Relaxed structures: Ca2Ni3As4

In Ca2Ni3As4, one As atom in 16 (5-fold site) was replaced by P, Ge or Pb. All runs used one cell of 36 atoms, in which the atoms and the lattice relaxed.

Ca2Ni3As4 (P4mm), relaxed in r2SCAN:
{"group": "P4mm", "cell": {"a": 4.057, "c": 9.615}, "sites": [["As", "1a", 0, 0, 0.6137], ["As", "1b", 0.5, 0.5, 0.8683], ["As", "2c", 0, 0.5, 0.2436], ["Ca", "1a", 0, 0, 0.0006], ["Ca", "1b", 0.5, 0.5, 0.4972], ["Ni", "1a", 0, 0, 0.3671], ["Ni", "2c", 0, 0.5, 0.7436]]}

Ca2Ni3As4 (P4mm), relaxed in PBEsol:
{"group": "P4mm", "cell": {"a": 4.02, "c": 9.513}, "sites": [["As", "1a", 0, 0, 0.6135], ["As", "1b", 0.5, 0.5, 0.8736], ["As", "2c", 0, 0.5, 0.2406], ["Ca", "1a", 0, 0, 0.9985], ["Ca", "1b", 0.5, 0.5, 0.4972], ["Ni", "1a", 0, 0, 0.3673], ["Ni", "2c", 0, 0.5, 0.7451]]}

P substituting for As (5-fold site) in Ca2Ni3As4 (P4mm), 1 in 16, relaxed in r2SCAN:
{"group": "I4mm", "cell": {"a": 8.095, "c": 19.169}, "sites": [["As", "2a", 0, 0, 0.6932], ["As", "4b", 0, 0.5, 0.1925], ["As", "8c", 0.2493, 0.2493, 0.0663], ["As", "8d", 0, 0.2473, 0.3772], ["As", "8d", 0, 0.2501, 0.8785], ["Ca", "2a", 0, 0, 0.5003], ["Ca", "2a", 0, 0, 0.999], ["Ca", "4b", 0, 0.5, 0.0002], ["Ca", "8c", 0.2495, 0.2495, 0.2509], ["Ni", "2a", 0, 0, 0.3103], ["Ni", "2a", 0, 0, 0.8166], ["Ni", "4b", 0, 0.5, 0.3167], ["Ni", "8d", 0, 0.2372, 0.1308], ["Ni", "8d", 0, 0.2506, 0.6279], ["P", "2a", 0, 0, 0.1931]]}

P substituting for As (5-fold site) in Ca2Ni3As4 (P4mm), 1 in 16, relaxed in PBEsol:
{"group": "I4mm", "cell": {"a": 8.018, "c": 18.982}, "sites": [["As", "2a", 0, 0, 0.6932], ["As", "4b", 0, 0.5, 0.1928], ["As", "8c", 0.2492, 0.2492, 0.0636], ["As", "8d", 0, 0.2475, 0.3787], ["As", "8d", 0, 0.2502, 0.8799], ["Ca", "2a", 0, 0, 0.0001], ["Ca", "2a", 0, 0, 0.5014], ["Ca", "4b", 0, 0.5, 0.0013], ["Ca", "8c", 0.2494, 0.2494, 0.251], ["Ni", "2a", 0, 0, 0.3103], ["Ni", "2a", 0, 0, 0.8164], ["Ni", "4b", 0, 0.5, 0.3163], ["Ni", "8d", 0, 0.2385, 0.1301], ["Ni", "8d", 0, 0.2511, 0.6272], ["P", "2a", 0, 0, 0.1932]]}

Ge substituting for As (5-fold site) in Ca2Ni3As4 (P4mm), 1 in 16, relaxed in r2SCAN:
{"group": "I4mm", "cell": {"a": 8.126, "c": 19.201}, "sites": [["As", "2a", 0, 0, 0.6921], ["As", "4b", 0, 0.5, 0.1947], ["As", "8c", 0.2494, 0.2494, 0.0664], ["As", "8d", 0, 0.2481, 0.378], ["As", "8d", 0, 0.2493, 0.8785], ["Ca", "2a", 0, 0, 0.0008], ["Ca", "2a", 0, 0, 0.5009], ["Ca", "4b", 0, 0.5, 0.4985], ["Ca", "8c", 0.249, 0.249, 0.7516], ["Ge", "2a", 0, 0, 0.1897], ["Ni", "2a", 0, 0, 0.3145], ["Ni", "2a", 0, 0, 0.8163], ["Ni", "4b", 0, 0.5, 0.318], ["Ni", "8d", 0, 0.2527, 0.6283], ["Ni", "8d", 0, 0.2541, 0.1275]]}

Ge substituting for As (5-fold site) in Ca2Ni3As4 (P4mm), 1 in 16, relaxed in PBEsol:
{"group": "I4mm", "cell": {"a": 8.054, "c": 19.003}, "sites": [["As", "2a", 0, 0, 0.6924], ["As", "4b", 0, 0.5, 0.1946], ["As", "8c", 0.2494, 0.2494, 0.0639], ["As", "8d", 0, 0.2483, 0.3795], ["As", "8d", 0, 0.2494, 0.8799], ["Ca", "2a", 0, 0, 0.0019], ["Ca", "2a", 0, 0, 0.5018], ["Ca", "4b", 0, 0.5, 0.4997], ["Ca", "8c", 0.249, 0.249, 0.7515], ["Ge", "2a", 0, 0, 0.1901], ["Ni", "2a", 0, 0, 0.3147], ["Ni", "2a", 0, 0, 0.8162], ["Ni", "4b", 0, 0.5, 0.3176], ["Ni", "8d", 0, 0.2522, 0.6276], ["Ni", "8d", 0, 0.2545, 0.1268]]}

Pb substituting for As (5-fold site) in Ca2Ni3As4 (P4mm), 1 in 16, relaxed in r2SCAN:
{"group": "I4mm", "cell": {"a": 8.2, "c": 19.306}, "sites": [["As", "2a", 0, 0, 0.6922], ["As", "4b", 0, 0.5, 0.1993], ["As", "8c", 0.2497, 0.2497, 0.0679], ["As", "8d", 0, 0.2475, 0.8787], ["As", "8d", 0, 0.2487, 0.3786], ["Ca", "2a", 0, 0, 0.0021], ["Ca", "2a", 0, 0, 0.5016], ["Ca", "4b", 0, 0.5, 0.4947], ["Ca", "8c", 0.2459, 0.2459, 0.7526], ["Ni", "2a", 0, 0, 0.32], ["Ni", "2a", 0, 0, 0.8167], ["Ni", "4b", 0, 0.5, 0.3202], ["Ni", "8d", 0, 0.2521, 0.63], ["Ni", "8d", 0, 0.2894, 0.1209], ["Pb", "2a", 0, 0, 0.1816]]}

Pb substituting for As (5-fold site) in Ca2Ni3As4 (P4mm), 1 in 16, relaxed in PBEsol:
{"group": "I4mm", "cell": {"a": 8.115, "c": 19.164}, "sites": [["As", "2a", 0, 0, 0.6942], ["As", "4b", 0, 0.5, 0.1995], ["As", "8c", 0.2497, 0.2497, 0.0651], ["As", "8d", 0, 0.2478, 0.8802], ["As", "8d", 0, 0.2485, 0.3799], ["Ca", "2a", 0, 0, 0.0033], ["Ca", "2a", 0, 0, 0.502], ["Ca", "4b", 0, 0.5, 0.4956], ["Ca", "8c", 0.2464, 0.2464, 0.7528], ["Ni", "2a", 0, 0, 0.3195], ["Ni", "2a", 0, 0, 0.817], ["Ni", "4b", 0, 0.5, 0.3199], ["Ni", "8d", 0, 0.248, 0.6293], ["Ni", "8d", 0, 0.2904, 0.1202], ["Pb", "2a", 0, 0, 0.1816]]}
